Relaxed structures from a DFT study of interstitial O in amorphous In-Ga oxide (In:Ga = 2:1)

They can include metastable forms and reference structures, such as a clean host or a free molecule. Learned potentials proposed many of the starting structures, and made any amorphous part.

A periodic cell (Ga24In48O109), relaxed in r2SCAN:
181
Lattice="13.2524 0 0 0 13.2524 0 0 0 13.2524" pbc="T T T"
O 9.828 6.744 0.027
O 13.129 0.921 0.211
O 6.646 10.907 0.171
O 11.977 4.632 0.534
O 10.451 2.34 0.607
Ga 12.247 2.687 0.604
Ga 0.53 5.249 0.605
Ga 10.159 4.975 0.695
O 11.752 11.323 0.744
In 4.061 0.226 0.821
Ga 3.779 7.517 0.846
O 4.854 9.046 0.805
O 1.801 3.936 0.851
O 9.438 9.572 0.862
O 1.124 10.111 0.901
O 3.278 11.605 1.036
O 7.376 6.84 1.21
O 8.392 12.774 1.268
Ga 12.437 12.886 1.307
O 4.489 5.938 1.435
O 2.712 1.658 1.497
In 3.729 3.907 1.575
O 7.528 2.541 1.923
In 9.196 7.766 1.857
In 0.716 8.277 1.944
In 9.891 11.317 1.885
In 9.316 1.243 2.068
O 0.794 6.199 2.125
Ga 1.757 11.356 2.072
In 6.596 11.387 2.201
O 12.933 2.608 2.331
O 2.862 8.246 2.328
O 9.647 5.337 2.41
Ga 5.996 6.541 2.363
O 5.393 13.162 2.398
O 11.056 13.225 2.515
O 11.323 7.798 2.615
O 0.557 12.716 2.596
In 1.346 1.519 3.119
O 4.574 3.047 3.248
O 8.242 10.686 3.228
In 6.194 1.618 3.409
Ga 4.133 9.149 3.39
In 8.238 4.265 3.53
O 5.631 7.935 3.497
O 6.341 5.206 3.598
O 5.246 10.626 3.624
O 2.629 10.852 3.566
O 9.976 2.682 3.652
O 0.235 9.404 3.685
Ga 11.79 2.958 3.753
O 10.907 10.785 3.814
O 8.846 7.625 3.895
Ga 11.691 9.116 3.855
In 1.057 5.095 3.981
O 8.722 0.298 4.074
In 10.745 6.244 4.075
O 12.214 4.689 4.189
In 4.092 12.313 4.214
O 3.251 5.472 4.314
O 2.678 0.618 4.428
Ga 4.832 4.484 4.437
In 12.031 12.562 4.383
O 12.434 1.392 4.653
O 7.413 2.759 4.738
O 1.429 3.084 4.72
O 5.588 0.324 4.919
In 7.197 8.217 4.905
In 9.051 11.567 4.919
Ga 8.961 1.827 5.07
O 0.833 6.867 5.051
O 9.381 5.092 5.184
O 3.463 8.823 5.183
In 1.574 10.203 5.244
O 11.322 7.993 5.356
In 3.161 2.167 5.737
O 0.155 11.696 5.679
In 2.781 6.917 5.803
O 4.694 3.531 5.969
O 3.203 11.505 6.146
O 8.896 9.829 6.216
O 10.722 12.301 6.197
O 6.995 6.504 6.273
O 6.338 9.383 6.327
In 13.197 1.894 6.465
O 9.683 1.764 6.713
Ga 8.683 5.81 6.684
In 13.064 7.662 6.724
Ga 10.214 8.701 6.741
O 8.038 12.307 6.655
In 6.162 0.162 6.833
In 4.418 9.893 6.798
O 1.39 8.984 6.993
O 4.241 1.064 7.294
O 12.269 3.476 7.349
Ga 7.425 10.579 7.329
Ga 9.632 0.015 7.425
O 1.739 1.531 7.377
O 4.069 6.605 7.404
O 1.518 5.842 7.467
In 12.472 11.56 7.535
O 9.313 7.344 7.566
O 11.775 9.276 7.603
O 5.671 11.556 7.643
Ga 5.867 6.467 7.739
In 2.766 12.832 7.705
O 6.928 1.746 7.84
O 12.036 6.257 7.839
O 12.495 0.465 7.89
In 5.201 2.976 7.975
Ga 0.003 4.913 7.975
O 9.304 4.767 8.117
O 6.253 4.759 8.338
In 10.46 2.929 8.411
O 3.279 3.811 8.431
O 11.215 0.75 8.539
O 1.193 11.572 8.576
Ga 2.958 5.691 8.692
O 3.901 9.719 8.792
In 1.791 9.529 9.068
O 7.45 10.17 9.109
O 8.917 13.105 9.118
O 6.124 7.59 9.155
O 11.236 11.191 9.174
In 1.869 2.606 9.346
In 10.482 6.201 9.283
O 0.628 4.281 9.585
Ga 11.535 9.432 9.597
In 7.73 4.499 9.704
O 2.376 7.575 9.724
In 8.023 8.28 9.745
In 5.406 11.05 9.695
O 3.559 12.652 9.677
In 7.417 1.147 9.804
O 8.813 2.735 9.798
O 10.185 8.228 9.898
O 5.54 2.373 10.108
O 13.231 8.951 10.13
O 0.873 1.08 10.333
O 11.091 3.889 10.33
O 3.961 5.718 10.27
O 8.557 6.269 10.457
In 4.448 7.767 10.532
In 10.418 12.526 10.458
O 6.244 12.762 10.619
In 1.648 12.375 10.663
O 12.012 6.3 10.784
In 4.471 0.806 11.024
O 3.021 2.705 11.139
Ga 12.748 4.527 11.068
In 4.636 4.067 11.209
O 10.967 1.031 11.337
In 1.067 7.438 11.367
O 4.896 9.832 11.372
O 1.826 10.411 11.378
O 12.884 12.237 11.437
Ga 12.744 0.906 11.551
O 6.683 4.451 11.569
In 9.808 2.7 11.736
O 11.067 9.718 11.715
O 7.94 8.887 11.824
O 9.099 11.751 11.851
O 8.046 1.466 11.994
O 13.107 2.909 12.121
O 0.845 5.508 12.088
O 5.831 7.369 12.122
In 11.229 7.652 12.117
O 2.807 0.251 12.268
Ga 9.295 10.024 12.339
In 7.612 6.234 12.419
In 12.992 10.376 12.492
O 2.839 7.899 12.557
In 7.365 12.732 12.578
Ga 6.189 9.19 12.679
In 1.867 2.175 12.806
O 5.648 0.811 12.895
O 8.835 4.265 12.894
In 3.24 10.057 12.873
O 13.076 8.147 13.036
In 6.862 2.797 13.136
O 4.856 3.405 13.218

A periodic cell (Ga24In48O109), relaxed in HSE06:
181
Lattice="13.2524 0 0 0 13.2524 0 0 0 13.2524" pbc="T T T"
O 9.833 6.721 0.06
O 13.111 0.922 0.222
O 6.627 10.934 0.185
O 10.454 2.345 0.613
Ga 12.251 2.684 0.614
O 11.968 4.631 0.579
Ga 0.52 5.253 0.593
O 1.851 3.995 0.747
Ga 10.138 4.934 0.709
In 4.062 0.236 0.801
O 4.872 9.056 0.792
O 11.739 11.322 0.755
Ga 3.824 7.524 0.877
O 9.442 9.568 0.89
O 1.133 10.109 0.933
O 3.284 11.612 1
O 7.38 6.824 1.205
O 8.433 12.788 1.244
Ga 12.454 12.875 1.319
O 2.722 1.692 1.45
In 3.748 3.912 1.519
O 4.514 5.941 1.454
O 7.536 2.52 1.915
In 9.182 7.757 1.868
In 9.887 11.324 1.896
In 0.799 8.283 1.983
In 9.34 1.237 2.077
O 0.815 6.206 2.113
Ga 1.787 11.374 2.062
In 6.585 11.408 2.206
O 12.95 2.601 2.338
O 9.624 5.313 2.416
Ga 6.023 6.528 2.384
O 2.91 8.251 2.354
O 5.385 13.179 2.373
O 11.088 13.221 2.53
O 11.279 7.786 2.63
O 0.602 12.739 2.566
In 1.385 1.54 3.088
O 4.595 3.087 3.194
O 8.238 10.739 3.221
In 6.167 1.635 3.388
Ga 4.161 9.146 3.429
In 8.23 4.237 3.518
O 5.656 7.937 3.5
O 10.009 2.678 3.644
O 6.351 5.204 3.626
O 5.229 10.648 3.61
O 2.621 10.872 3.575
O 0.239 9.371 3.702
Ga 11.823 2.971 3.767
Ga 11.689 9.113 3.842
O 10.91 10.786 3.819
O 8.816 7.616 3.9
In 1.067 5.12 3.981
O 8.822 0.286 4.084
In 10.725 6.238 4.072
O 12.222 4.711 4.178
In 4.086 12.332 4.214
O 3.26 5.509 4.344
O 2.719 0.662 4.395
Ga 4.81 4.488 4.426
In 11.995 12.588 4.409
O 1.476 3.121 4.623
O 12.434 1.415 4.707
O 7.431 2.72 4.706
O 5.65 0.275 4.867
In 7.186 8.172 4.939
In 9.051 11.564 4.924
Ga 8.996 1.828 5.054
O 0.849 6.852 5.094
O 9.377 5.052 5.156
O 3.475 8.831 5.204
In 1.563 10.237 5.246
O 11.327 8.009 5.347
O 0.127 11.711 5.683
In 3.09 2.195 5.756
In 2.784 6.933 5.831
O 4.675 3.503 5.941
O 3.189 11.532 6.131
O 8.904 9.863 6.247
O 10.719 12.314 6.219
O 6.993 6.477 6.296
O 6.344 9.399 6.309
In 13.106 1.848 6.556
Ga 8.686 5.766 6.648
O 8.028 12.324 6.633
O 9.677 1.79 6.72
In 13.049 7.7 6.706
Ga 10.229 8.739 6.738
In 6.144 0.173 6.792
In 4.431 9.942 6.771
O 1.382 8.999 6.977
O 4.21 1.056 7.24
Ga 7.413 10.604 7.321
Ga 9.599 0.04 7.407
O 1.69 1.531 7.381
O 12.256 3.495 7.376
O 4.08 6.551 7.4
O 9.367 7.298 7.418
O 1.542 5.822 7.507
In 12.464 11.547 7.549
O 11.788 9.337 7.581
O 5.668 11.586 7.614
In 2.76 12.833 7.709
O 6.893 1.729 7.828
Ga 5.871 6.439 7.756
In 5.196 2.961 7.947
O 12.073 6.307 7.863
O 12.433 0.446 7.967
Ga 0.001 4.936 8.001
O 9.31 4.789 8.136
In 10.447 2.949 8.442
O 3.269 3.742 8.417
O 6.24 4.737 8.372
O 11.164 0.747 8.555
O 1.194 11.578 8.579
Ga 2.997 5.607 8.663
O 3.881 9.809 8.736
O 6.097 7.594 9.147
In 1.798 9.537 9.051
O 7.371 10.194 9.1
O 8.856 13.098 9.086
In 10.405 6.37 9.18
O 11.334 11.215 9.269
In 1.837 2.593 9.374
O 0.606 4.269 9.603
Ga 11.543 9.436 9.633
In 7.751 4.522 9.712
O 10.056 8.397 9.663
In 5.383 11.07 9.672
O 3.546 12.681 9.674
In 7.385 1.158 9.79
O 8.783 2.735 9.795
O 2.452 7.657 9.774
In 7.94 8.345 9.805
O 5.525 2.357 10.092
O 13.234 8.86 10.084
O 3.924 5.684 10.272
O 0.865 1.065 10.376
O 11.13 3.672 10.377
O 8.521 6.33 10.436
In 10.32 12.524 10.416
In 4.467 7.731 10.547
O 6.234 12.764 10.613
In 1.673 12.351 10.685
O 11.752 6.203 10.771
In 4.477 0.804 11.027
O 3.025 2.708 11.13
Ga 12.684 4.505 11.054
In 4.659 4.045 11.187
O 10.955 0.919 11.406
In 1.158 7.511 11.392
O 4.904 9.827 11.353
O 1.841 10.366 11.376
O 6.694 4.458 11.549
O 12.993 12.195 11.533
Ga 12.735 0.838 11.582
In 9.818 2.635 11.738
O 11.088 9.561 11.733
O 9.091 11.683 11.834
O 7.936 8.9 11.859
O 8.043 1.443 11.978
O 0.67 5.622 12.067
O 5.851 7.376 12.11
O 13.127 2.926 12.158
In 11.344 7.533 12.244
O 2.822 0.261 12.259
In 7.615 6.223 12.416
Ga 9.342 9.973 12.359
In 12.985 10.36 12.55
O 2.865 7.893 12.611
In 7.375 12.716 12.571
Ga 6.191 9.212 12.676
In 1.855 2.18 12.773
O 5.655 0.807 12.885
O 8.834 4.239 12.877
In 3.266 10.054 12.859
In 6.889 2.785 13.129
O 13.138 8.166 13.065
O 4.906 3.425 13.194

A periodic cell (Ga24In48O109, charge -1, net moment 1 μB), relaxed in r2SCAN:
181
Lattice="13.2524 0 0 0 13.2524 0 0 0 13.2524" pbc="T T T"
O 4.821 3.348 0.015
O 9.844 6.75 0.018
O 13.149 0.883 0.105
O 6.633 10.914 0.194
O 10.47 2.161 0.492
Ga 12.236 2.642 0.537
O 11.983 4.578 0.513
Ga 0.538 5.193 0.529
Ga 10.182 4.995 0.676
O 11.72 11.395 0.663
O 1.783 3.87 0.803
O 4.851 9.013 0.798
O 9.448 9.566 0.829
In 4.091 0.197 0.851
Ga 3.737 7.492 0.899
O 1.08 10.135 0.893
O 3.258 11.599 1.092
O 7.382 6.827 1.221
O 8.39 12.761 1.274
Ga 12.378 12.953 1.278
O 4.462 5.905 1.45
O 2.726 1.617 1.472
In 3.67 3.803 1.661
O 7.559 2.565 1.949
In 9.228 7.767 1.852
In 0.659 8.287 1.875
In 9.903 11.302 1.859
O 0.86 6.223 1.984
In 9.299 1.25 2.07
Ga 1.703 11.341 2.101
In 6.562 11.411 2.227
O 12.816 2.45 2.277
O 2.846 8.314 2.34
O 9.684 5.3 2.406
Ga 5.975 6.524 2.362
O 5.381 13.191 2.505
O 11.003 13.216 2.533
O 11.354 7.774 2.599
O 0.483 12.709 2.585
In 1.315 1.505 3.073
O 4.734 3.075 3.245
O 8.212 10.664 3.206
O 5.662 7.988 3.437
Ga 4.147 9.166 3.401
In 6.265 1.583 3.532
In 8.243 4.282 3.537
O 0.254 9.387 3.621
O 5.174 10.7 3.647
O 2.528 10.951 3.645
O 10.012 2.601 3.718
O 6.378 5.27 3.655
O 10.914 10.745 3.721
Ga 11.847 2.9 3.805
In 1.107 5.205 3.843
O 8.871 7.612 3.876
Ga 11.72 9.099 3.864
O 8.328 0.391 4.054
O 1.81 3.299 4.05
O 12.273 4.663 4.125
In 10.798 6.208 4.066
O 3.39 5.604 4.326
In 3.977 12.385 4.281
In 12.132 12.535 4.353
O 2.566 0.694 4.524
Ga 4.861 4.481 4.474
O 12.629 1.423 4.71
O 7.405 2.856 4.82
In 9.057 11.55 4.844
In 7.208 8.172 4.867
O 0.855 6.89 4.996
O 5.291 0.531 5.133
Ga 8.92 1.825 5.097
O 9.4 5.109 5.186
O 3.483 8.845 5.17
O 11.368 7.935 5.327
In 1.522 10.132 5.281
O 13.077 11.263 5.729
In 2.805 2.393 5.752
In 2.792 6.946 5.807
O 10.571 12.614 5.777
O 4.535 3.553 6.023
O 8.996 9.79 6.194
O 3.216 11.454 6.199
O 6.981 6.496 6.257
O 6.382 9.378 6.284
Ga 8.671 5.815 6.679
Ga 10.282 8.624 6.72
O 8.112 12.174 6.661
In 6.348 13.241 6.722
In 12.877 1.681 6.792
O 9.461 1.767 6.812
In 13.117 7.502 6.786
In 4.45 9.845 6.806
O 1.482 8.858 7.007
O 0.96 0.201 7.119
O 1.258 3.11 7.097
O 11.917 3.407 7.293
Ga 7.527 10.464 7.311
Ga 9.845 0.018 7.383
O 1.488 5.96 7.471
O 4.077 6.761 7.455
O 9.305 7.334 7.588
O 5.662 11.53 7.645
Ga 5.858 6.42 7.721
O 11.814 8.968 7.672
In 12.787 11.944 7.705
In 2.79 12.768 7.747
O 3.453 1.547 7.758
Ga 0.098 4.603 7.755
O 12.077 6 7.752
O 6.706 1.566 7.875
O 11.592 0.468 8.033
In 5.156 2.948 7.961
O 9.188 4.801 8.148
O 6.256 4.705 8.281
In 10.28 2.973 8.416
O 3.425 4.134 8.674
Ga 2.865 5.96 8.728
O 3.989 9.588 8.829
O 1.318 11.415 8.758
O 11.324 11.127 9.031
In 1.829 9.431 9.06
O 7.48 10.107 9.093
O 9.063 13.139 9.062
In 1.97 2.583 9.168
In 10.576 6.123 9.232
O 6.218 7.494 9.158
O 0.606 4.181 9.502
Ga 11.611 9.372 9.507
In 7.656 4.548 9.746
In 8.104 8.226 9.739
In 5.43 11.044 9.699
O 3.669 12.56 9.701
In 7.463 1.077 9.782
O 8.713 2.753 9.802
O 2.425 7.532 9.809
O 10.263 8.151 9.941
O 5.567 2.387 10.129
O 0.929 1.03 10.175
O 0.03 8.918 10.168
O 11.019 3.954 10.321
O 4.03 5.698 10.264
In 10.537 12.436 10.406
O 8.588 6.25 10.517
In 4.556 7.824 10.475
O 6.315 12.736 10.623
In 1.712 12.353 10.706
O 12.09 6.303 10.766
In 4.513 0.793 11.008
O 11.019 1.108 10.992
Ga 12.771 4.501 10.96
O 3.015 2.668 11.073
In 4.613 4.024 11.272
O 12.834 12.255 11.318
Ga 12.771 0.949 11.403
In 1.023 7.422 11.426
O 4.904 9.839 11.39
O 1.814 10.417 11.47
O 6.655 4.46 11.635
In 9.809 2.668 11.709
O 11.069 9.765 11.661
O 7.946 8.923 11.803
O 9.143 11.784 11.813
O 8.044 1.463 12.003
O 13.098 2.881 12.038
O 0.892 5.448 12.024
In 11.181 7.668 12.021
O 5.852 7.377 12.1
O 2.842 0.23 12.252
Ga 9.312 10.052 12.312
In 7.626 6.224 12.449
In 12.978 10.405 12.458
O 2.769 7.886 12.634
In 7.402 12.723 12.585
Ga 6.198 9.197 12.691
In 1.881 2.143 12.76
O 5.661 0.767 12.909
O 8.866 4.233 12.909
In 3.225 10.03 12.936
O 13.003 8.16 13.028
In 6.858 2.784 13.175

A periodic cell (Ga24In48O109, charge -1, net moment 1 μB), relaxed in HSE06:
181
Lattice="13.2524 0 0 0 13.2524 0 0 0 13.2524" pbc="T T T"
O 9.862 6.753 0.022
O 13.126 0.879 0.133
O 6.61 10.94 0.199
O 10.467 2.171 0.506
Ga 12.236 2.635 0.547
O 11.984 4.569 0.539
Ga 0.53 5.199 0.516
O 1.84 3.926 0.726
Ga 10.182 4.988 0.67
O 11.702 11.394 0.694
In 4.081 0.211 0.834
O 4.861 9.032 0.789
Ga 3.78 7.502 0.916
O 9.419 9.575 0.863
O 1.068 10.124 0.936
O 3.234 11.617 1.063
O 7.402 6.791 1.227
O 8.415 12.775 1.243
Ga 12.369 12.949 1.3
O 2.719 1.641 1.44
O 4.485 5.911 1.459
In 3.701 3.814 1.61
In 9.224 7.759 1.85
O 7.556 2.558 1.929
In 0.711 8.281 1.908
In 9.889 11.312 1.875
O 0.853 6.219 1.987
In 9.298 1.25 2.069
Ga 1.706 11.359 2.1
In 6.547 11.432 2.222
O 12.839 2.461 2.285
O 2.873 8.313 2.347
O 9.674 5.286 2.401
Ga 5.999 6.511 2.372
O 5.371 13.205 2.479
O 11.319 7.761 2.605
O 0.489 12.722 2.587
O 11.002 13.219 2.551
In 1.337 1.522 3.058
O 4.733 3.089 3.208
O 8.201 10.727 3.2
O 5.667 7.982 3.434
Ga 4.16 9.16 3.422
In 6.263 1.586 3.51
In 8.235 4.278 3.522
O 5.147 10.716 3.619
O 10.02 2.6 3.709
O 6.375 5.265 3.672
O 0.25 9.347 3.652
O 10.916 10.741 3.728
O 2.507 10.972 3.655
Ga 11.854 2.902 3.803
In 1.094 5.201 3.847
Ga 11.707 9.089 3.847
O 8.84 7.625 3.87
O 8.325 0.411 4.033
O 1.777 3.3 4.079
O 12.262 4.67 4.117
In 10.784 6.201 4.055
In 3.961 12.395 4.282
O 3.383 5.598 4.35
In 12.112 12.553 4.362
O 2.573 0.72 4.517
Ga 4.843 4.466 4.464
O 12.614 1.431 4.729
O 7.405 2.854 4.789
In 9.047 11.555 4.845
In 7.185 8.136 4.882
O 0.871 6.857 5.026
O 5.319 0.501 5.095
Ga 8.923 1.833 5.079
O 9.381 5.112 5.165
O 3.487 8.85 5.182
O 11.366 7.929 5.311
In 1.506 10.159 5.285
O 13.107 11.345 5.747
O 10.541 12.638 5.749
In 2.778 2.399 5.77
In 2.798 6.948 5.815
O 4.53 3.521 6.009
O 9.007 9.816 6.207
O 3.212 11.484 6.198
O 6.977 6.498 6.292
O 6.383 9.401 6.251
O 8.099 12.18 6.643
Ga 8.667 5.804 6.663
Ga 10.287 8.637 6.691
In 6.344 13.239 6.7
In 12.87 1.698 6.791
O 9.459 1.796 6.799
In 13.115 7.507 6.777
In 4.459 9.882 6.783
O 1.459 8.875 6.986
O 1.256 3.119 7.115
O 0.969 0.261 7.223
O 11.924 3.413 7.319
Ga 7.523 10.471 7.297
Ga 9.84 0.049 7.356
O 1.488 5.982 7.516
O 4.08 6.742 7.451
O 9.336 7.318 7.528
O 5.666 11.545 7.633
O 12.087 6.013 7.742
O 11.808 8.977 7.652
In 12.817 11.981 7.736
O 3.449 1.55 7.766
Ga 0.103 4.615 7.783
Ga 5.853 6.41 7.753
In 2.795 12.768 7.769
O 6.685 1.55 7.861
In 5.158 2.937 7.946
O 11.584 0.465 8.003
O 9.195 4.819 8.156
O 6.249 4.692 8.307
In 10.28 2.995 8.425
O 3.399 4.131 8.64
Ga 2.876 5.987 8.745
O 3.974 9.641 8.776
O 1.328 11.405 8.774
In 1.845 9.421 9.03
O 9.05 13.147 9.03
In 10.533 6.229 9.144
O 7.45 10.102 9.073
O 11.397 11.139 9.086
In 1.937 2.549 9.176
O 6.198 7.501 9.178
O 0.597 4.161 9.519
Ga 11.636 9.363 9.492
In 5.421 11.037 9.681
O 3.667 12.557 9.712
In 7.447 1.078 9.76
O 8.695 2.744 9.785
In 7.674 4.549 9.752
O 2.487 7.567 9.834
In 8.065 8.26 9.793
O 10.225 8.219 9.902
O 5.557 2.369 10.111
O 0.046 8.822 10.107
O 0.933 1.012 10.232
O 4.022 5.668 10.263
O 11.042 3.765 10.35
In 10.469 12.416 10.376
O 8.559 6.277 10.506
In 4.576 7.77 10.537
O 6.318 12.731 10.604
O 11.899 6.202 10.736
In 1.73 12.319 10.735
Ga 12.723 4.47 10.949
In 4.52 0.783 11.002
O 3.023 2.674 11.045
O 11.016 0.997 11.08
In 4.635 4.005 11.249
O 4.916 9.816 11.37
O 12.926 12.21 11.396
Ga 12.775 0.884 11.451
In 1.099 7.483 11.454
O 1.823 10.369 11.491
O 6.667 4.449 11.621
In 9.818 2.615 11.709
O 11.093 9.709 11.709
O 7.95 8.953 11.821
O 9.128 11.743 11.793
O 8.039 1.451 11.986
O 0.774 5.528 12.004
In 11.224 7.627 12.021
O 13.121 2.876 12.071
O 5.891 7.379 12.13
O 2.855 0.249 12.244
Ga 9.345 10.031 12.341
In 7.639 6.195 12.454
In 12.97 10.399 12.523
In 7.404 12.714 12.572
In 1.883 2.163 12.722
O 2.818 7.879 12.652
Ga 6.211 9.214 12.69
O 5.659 0.754 12.893
O 8.878 4.227 12.89
In 3.254 10.031 12.932
O 13.034 8.162 13.021
In 6.874 2.77 13.159
O 4.854 3.353 13.239

A periodic cell (Ga24In48O109, charge -2), relaxed in r2SCAN:
181
Lattice="13.2524 0 0 0 13.2524 0 0 0 13.2524" pbc="T T T"
O 9.857 6.763 0.021
O 13.147 0.876 0.098
O 6.632 10.939 0.199
O 10.466 2.165 0.486
Ga 12.235 2.633 0.532
O 11.978 4.571 0.514
Ga 0.53 5.189 0.54
Ga 10.181 5.006 0.672
O 11.732 11.378 0.655
In 4.087 0.188 0.849
O 1.767 3.862 0.822
O 4.859 9.042 0.81
O 9.431 9.579 0.841
Ga 3.767 7.51 0.891
O 1.085 10.143 0.88
O 3.265 11.595 1.124
O 7.408 6.793 1.245
O 8.396 12.763 1.27
Ga 12.386 12.937 1.268
O 2.732 1.616 1.463
O 4.477 5.919 1.45
In 3.69 3.825 1.599
In 0.684 8.283 1.846
O 7.545 2.565 1.921
In 9.234 7.771 1.856
In 9.909 11.31 1.863
O 0.852 6.219 1.996
In 9.296 1.254 2.058
Ga 1.7 11.328 2.112
In 6.559 11.405 2.235
O 12.816 2.441 2.272
O 2.857 8.303 2.342
O 9.693 5.299 2.408
Ga 5.988 6.522 2.373
O 5.388 13.184 2.491
O 11.01 13.213 2.52
O 11.344 7.772 2.602
O 0.486 12.703 2.587
In 1.325 1.51 3.061
O 4.734 3.086 3.192
O 8.21 10.667 3.217
O 5.675 7.99 3.44
Ga 4.144 9.148 3.421
In 6.255 1.587 3.507
In 8.242 4.282 3.521
O 0.265 9.366 3.597
O 10.014 2.609 3.703
O 6.375 5.265 3.666
O 5.171 10.687 3.654
O 10.918 10.743 3.715
O 2.527 10.921 3.652
Ga 11.853 2.9 3.802
In 1.124 5.206 3.854
O 8.877 7.618 3.885
Ga 11.732 9.099 3.859
O 8.367 0.384 4.037
O 1.791 3.288 4.071
O 12.279 4.664 4.121
In 10.804 6.209 4.07
O 3.381 5.604 4.342
In 3.975 12.367 4.282
In 12.14 12.53 4.353
O 2.578 0.683 4.497
Ga 4.844 4.467 4.452
O 12.608 1.416 4.711
O 7.408 2.844 4.792
In 9.061 11.562 4.848
In 7.215 8.181 4.875
O 0.87 6.872 5.035
O 5.324 0.496 5.096
Ga 8.926 1.825 5.082
O 9.399 5.104 5.178
O 3.494 8.804 5.192
O 11.386 7.942 5.329
In 1.522 10.092 5.279
O 13.053 11.201 5.705
In 2.794 2.373 5.76
O 10.591 12.589 5.802
In 2.798 6.902 5.884
O 4.549 3.51 5.978
O 9.015 9.814 6.215
O 3.21 11.427 6.192
O 6.997 6.515 6.271
O 6.395 9.396 6.286
In 6.316 0.017 6.743
Ga 8.684 5.82 6.673
Ga 10.304 8.639 6.719
O 8.099 12.203 6.652
In 12.854 1.663 6.801
O 9.468 1.77 6.796
In 13.135 7.483 6.814
In 4.454 9.835 6.814
O 0.915 0.142 7.045
O 1.484 8.848 7.015
O 1.227 3.062 7.082
O 11.91 3.402 7.302
Ga 7.53 10.491 7.317
Ga 9.825 0.021 7.384
O 1.54 5.913 7.522
O 4.099 6.719 7.506
O 9.347 7.328 7.57
O 5.662 11.536 7.644
O 3.463 1.469 7.684
Ga 5.885 6.439 7.747
O 11.835 8.966 7.687
In 12.748 11.912 7.674
In 2.748 12.742 7.73
Ga 0.126 4.583 7.76
O 12.097 5.982 7.757
O 6.693 1.612 7.861
In 5.108 2.975 7.956
O 11.572 0.456 8.056
O 9.193 4.805 8.145
O 6.259 4.717 8.295
In 10.279 2.973 8.421
O 1.285 11.403 8.749
O 3.457 4.024 8.758
Ga 2.949 5.838 8.82
O 3.989 9.599 8.835
O 11.278 11.127 9.016
In 2.001 2.583 9.147
In 1.818 9.429 9.07
O 7.488 10.133 9.096
O 9.035 13.159 9.062
In 10.581 6.132 9.225
O 6.233 7.526 9.174
O 0.593 4.148 9.51
Ga 11.6 9.386 9.518
In 7.668 4.56 9.746
In 5.418 11.057 9.7
O 3.654 12.562 9.692
In 7.432 1.101 9.776
O 8.715 2.757 9.799
O 2.356 7.547 9.779
In 8.105 8.253 9.768
O 10.261 8.158 9.937
O 0.922 1.027 10.136
O 5.579 2.364 10.138
O 0.002 8.986 10.236
O 11.009 3.972 10.336
O 3.995 5.86 10.437
In 10.531 12.465 10.387
O 8.597 6.263 10.523
In 4.553 7.847 10.511
O 6.306 12.742 10.628
O 12.105 6.317 10.75
In 1.704 12.361 10.691
In 4.488 0.8 11.015
O 11.019 1.131 10.982
Ga 12.769 4.502 10.959
O 3.018 2.614 11.092
In 4.57 4.058 11.135
O 12.819 12.263 11.299
Ga 12.776 0.96 11.382
In 1.042 7.408 11.415
O 4.905 9.859 11.402
O 1.829 10.439 11.47
O 6.64 4.464 11.608
In 9.798 2.679 11.712
O 11.062 9.765 11.674
O 7.962 8.985 11.796
O 9.162 11.82 11.824
O 8.035 1.477 12.002
O 13.098 2.874 12.037
O 0.88 5.441 12.035
In 11.191 7.67 12.015
O 5.904 7.425 12.138
O 2.826 0.196 12.264
Ga 9.327 10.085 12.324
In 12.993 10.395 12.422
In 7.613 6.21 12.453
In 7.402 12.74 12.582
O 2.763 7.915 12.656
Ga 6.215 9.225 12.699
In 1.882 2.135 12.767
O 5.652 0.775 12.911
O 8.863 4.25 12.905
In 3.23 10.05 12.943
O 13.016 8.145 13.027
In 6.809 2.793 13.136
O 4.788 3.378 13.183
